Relaxed structures: Pm-3m NbO(100) on Fm-3m TaN(100)

5 cells of NbO(100) on 9 of TaN(100), with [02-1] along [011]; the film is strained by −1.1% and −1.1% in the plane and +0.5% along its normal. The learned potential PET-MAD placed the film on the substrate, for up to three pairs of terminations. DFT then relaxed up to 6 Å on each side of the interface, with the rest of the substrate held and the rest of the film rigid, and the same atoms of each slab alone.

The interface (54 N, 45 Nb, 45 O and 54 Ta atoms), relaxed in r2SCAN+rVV10:
198
Lattice="9.3095 0 0 0 9.3095 0 0 0 38.4" pbc="T T F"
N 2.826 3.003 6.988
N 5.929 3.003 6.988
N 9.032 3.003 6.988
N 2.826 6.106 6.988
N 5.929 6.106 6.988
N 9.032 6.106 6.988
N 2.826 9.209 6.988
N 5.929 9.209 6.988
N 9.032 9.209 6.988
Ta 1.272 1.448 7.349
Ta 4.376 1.448 7.349
Ta 7.479 1.448 7.349
Ta 1.272 4.551 7.349
Ta 4.376 4.551 7.349
Ta 7.479 4.551 7.349
Ta 1.272 7.654 7.349
Ta 4.376 7.654 7.349
Ta 7.479 7.654 7.349
Ta 2.865 3.025 9.275
Ta 5.969 3.025 9.275
Ta 9.072 3.025 9.275
Ta 2.865 6.128 9.275
Ta 5.969 6.128 9.275
Ta 9.072 6.128 9.275
Ta 2.865 9.231 9.275
Ta 5.969 9.231 9.275
Ta 9.072 9.231 9.275
N 1.314 1.476 9.526
N 4.418 1.476 9.526
N 7.521 1.476 9.526
N 1.314 4.58 9.526
N 4.418 4.58 9.526
N 7.521 4.58 9.526
N 1.314 7.683 9.526
N 4.418 7.683 9.526
N 7.521 7.683 9.526
N 2.802 3.011 11.529
N 5.905 3.011 11.529
N 9.009 3.011 11.529
N 2.802 6.114 11.529
N 5.905 6.114 11.529
N 9.009 6.114 11.529
N 2.802 9.217 11.529
N 5.905 9.217 11.529
N 9.009 9.217 11.529
Ta 1.259 1.462 11.741
Ta 4.362 1.462 11.741
Ta 7.465 1.462 11.741
Ta 1.259 4.565 11.741
Ta 4.362 4.565 11.741
Ta 7.465 4.565 11.741
Ta 1.259 7.668 11.741
Ta 4.362 7.668 11.741
Ta 7.465 7.668 11.741
Ta 3.074 0.193 13.695
Ta 6.177 0.182 13.717
Ta 9.265 0.156 13.728
Ta 3.113 3.286 13.727
Ta 6.191 3.262 13.73
Ta 9.267 3.259 13.711
Ta 6.24 6.349 13.709
Ta 3.108 6.37 13.717
Ta 9.287 6.384 13.729
N 1.529 4.816 13.937
N 1.538 7.915 13.936
N 4.646 7.913 13.934
N 1.519 1.728 13.966
N 4.634 1.725 14.072
N 7.723 1.711 14.071
N 4.662 4.808 14.06
N 7.735 4.802 14.079
N 7.72 7.918 14.061
N 3.02 0.076 15.801
N 9.289 0.078 15.979
N 6.138 0.155 15.972
N 9.224 3.194 15.972
N 3.058 6.341 15.957
N 6.178 6.311 16.02
N 9.264 6.381 16.006
N 3.114 3.263 16.062
Ta 1.491 4.748 16.137
Ta 4.642 7.879 16.116
Ta 1.518 1.677 16.181
N 6.138 3.253 16.234
Ta 1.527 7.846 16.158
Ta 4.426 1.573 16.321
Ta 7.65 1.592 16.309
Ta 7.775 4.771 16.32
Ta 4.594 4.86 16.272
Ta 7.642 7.872 16.34
N 1.597 8.073 18.143
Ta 5.664 0.055 18.206
Ta 9.027 0.193 18.224
Ta 0.039 3.125 18.186
Ta 2.918 3.742 18.307
Ta 0.404 6.005 18.308
Ta 6.403 6.441 18.33
N 4.723 4.983 18.399
Ta 3.438 6.899 18.387
N 8.253 7.495 18.449
N 7.366 1.572 18.534
N 7.789 4.612 18.515
N 4.282 1.984 18.574
Ta 5.997 3.156 18.578
Ta 2.545 0.814 18.675
N 1.233 4.391 19.349
N 4.012 8.649 19.306
N 0.709 1.579 19.443
Nb 8.47 7.38 20.543
Nb 4.719 5.069 20.568
O 6.666 6.14 20.559
Nb 6.801 1.348 20.75
Nb 7.714 4.231 20.674
Nb 5.541 7.969 20.67
Nb 3.992 2.358 20.827
Nb 1.914 5.898 20.764
Nb 1.182 3.13 20.945
O 1.15 7.85 21.049
Nb 0.354 0.464 21.09
Nb 2.997 8.804 21.102
O 4.898 0.572 21.297
O 8.531 2.362 21.264
O 2.991 4.185 21.38
Nb 5.816 3.305 22.938
O 7.617 4.281 22.94
O 4.908 5.149 22.93
O 8.525 7.001 22.947
O 6.728 1.423 22.998
O 3.953 2.343 23.024
O 1.111 3.267 23.048
Nb 0.157 5.174 22.969
O 2.021 6.115 22.997
Nb 3.934 6.93 23.011
O 5.771 7.89 22.968
Nb 7.587 8.836 22.977
O 0.19 0.462 23.127
Nb 2.114 1.424 23.104
O 2.999 8.844 23.142
O 4.855 0.481 25.096
Nb 6.708 1.42 25.083
Nb 3.954 2.363 25.112
O 8.569 2.354 25.087
Nb 1.111 3.305 25.117
O 2.99 4.211 25.082
Nb 7.64 4.214 25.077
Nb 4.853 5.134 25.085
Nb 2.046 6.063 25.085
O 6.708 6.069 25.091
Nb 8.562 7.008 25.088
O 1.118 7.93 25.104
Nb 5.771 7.922 25.1
Nb 0.181 0.485 25.155
Nb 2.993 8.851 25.161
O 0.192 0.489 27.224
Nb 2.056 1.417 27.154
O 6.708 1.419 27.226
O 3.916 2.351 27.224
O 1.123 3.281 27.226
Nb 5.78 3.279 27.154
O 7.64 4.213 27.224
Nb 0.194 5.141 27.154
O 4.846 5.143 27.226
O 2.054 6.075 27.224
Nb 3.918 7.003 27.154
O 8.57 7.004 27.226
O 5.778 7.936 27.224
O 2.985 8.866 27.226
Nb 7.642 8.865 27.154
O 4.848 0.487 29.242
O 8.571 2.349 29.242
O 2.986 4.211 29.242
O 6.71 6.073 29.242
O 1.124 7.935 29.242
Nb 0.192 0.489 29.426
Nb 6.715 1.411 29.425
Nb 3.916 2.35 29.426
Nb 1.13 3.272 29.425
Nb 7.64 4.212 29.426
Nb 4.854 5.134 29.425
Nb 2.054 6.074 29.426
Nb 8.577 6.996 29.425
Nb 5.778 7.936 29.426
Nb 2.992 8.858 29.425
Nb 2.058 1.425 31.327
Nb 5.782 3.287 31.327
Nb 0.196 5.149 31.327
Nb 3.92 7.011 31.327
Nb 7.644 8.873 31.327
O 0.192 0.49 31.457
O 6.71 1.421 31.459
O 3.916 2.352 31.457
O 1.125 3.283 31.459
O 7.64 4.214 31.457
O 4.848 5.145 31.459
O 2.054 6.075 31.457
O 8.572 7.007 31.459
O 5.778 7.937 31.457
O 2.986 8.869 31.459

The strained slab of Pm-3m NbO(100) alone (45 Nb and 45 O atoms), relaxed in r2SCAN+rVV10:
90
Lattice="9.3095 0 0 0 9.3095 0 0 0 25.6" pbc="T T F"
O 4.76 0.218 7.245
O 8.483 2.081 7.242
O 2.897 3.943 7.238
O 6.621 5.805 7.24
O 1.036 7.666 7.238
Nb 0.105 0.217 7.838
Nb 6.622 1.149 7.839
Nb 3.828 2.081 7.838
Nb 1.037 3.011 7.838
Nb 7.551 3.942 7.839
Nb 4.759 4.873 7.838
Nb 1.966 5.803 7.838
Nb 8.483 6.735 7.838
Nb 5.691 7.665 7.839
Nb 2.897 8.596 7.838
Nb 1.966 1.149 9.758
Nb 5.689 3.012 9.757
Nb 0.104 4.873 9.758
Nb 3.828 6.735 9.758
Nb 7.552 8.597 9.757
O 0.104 0.219 9.923
O 6.621 1.149 9.923
O 3.829 2.079 9.923
O 1.035 3.011 9.923
O 7.552 3.942 9.923
O 4.759 4.873 9.924
O 1.966 5.804 9.924
O 8.482 6.735 9.924
O 5.69 7.666 9.923
O 2.898 8.597 9.923
Nb 0.105 0.217 12.037
O 4.76 0.217 11.98
Nb 6.621 1.149 12.038
Nb 3.828 2.079 12.037
O 8.483 2.079 11.98
Nb 1.034 3.012 12.038
O 2.898 3.941 11.979
Nb 7.553 3.942 12.037
Nb 4.758 4.874 12.038
Nb 1.966 5.803 12.037
O 6.621 5.803 11.98
Nb 8.483 6.734 12.038
O 1.036 7.665 11.979
Nb 5.69 7.665 12.038
Nb 2.897 8.597 12.038
O 0.104 0.22 14.144
Nb 1.968 1.148 14.074
O 6.62 1.15 14.146
O 3.828 2.082 14.144
O 1.034 3.011 14.146
Nb 5.692 3.01 14.074
O 7.551 3.944 14.144
Nb 0.106 4.872 14.074
O 4.758 4.873 14.146
O 1.966 5.806 14.144
Nb 3.83 6.734 14.074
O 8.482 6.735 14.146
O 5.69 7.667 14.144
O 2.896 8.597 14.146
Nb 7.553 8.596 14.074
O 4.759 0.218 16.162
O 8.483 2.08 16.162
O 2.897 3.942 16.162
O 6.621 5.804 16.162
O 1.036 7.666 16.162
Nb 0.104 0.219 16.346
Nb 6.627 1.141 16.345
Nb 3.828 2.081 16.346
Nb 1.042 3.003 16.345
Nb 7.551 3.943 16.346
Nb 4.765 4.865 16.345
Nb 1.966 5.805 16.346
Nb 8.489 6.727 16.345
Nb 5.689 7.667 16.346
Nb 2.903 8.589 16.345
Nb 1.97 1.156 18.247
Nb 5.693 3.018 18.247
Nb 0.108 4.88 18.247
Nb 3.831 6.742 18.247
Nb 7.555 8.604 18.247
O 0.104 0.221 18.377
O 6.622 1.152 18.379
O 3.828 2.083 18.377
O 1.036 3.014 18.379
O 7.551 3.945 18.377
O 4.76 4.876 18.379
O 1.966 5.806 18.377
O 8.484 6.738 18.379
O 5.689 7.668 18.377
O 2.898 8.6 18.379
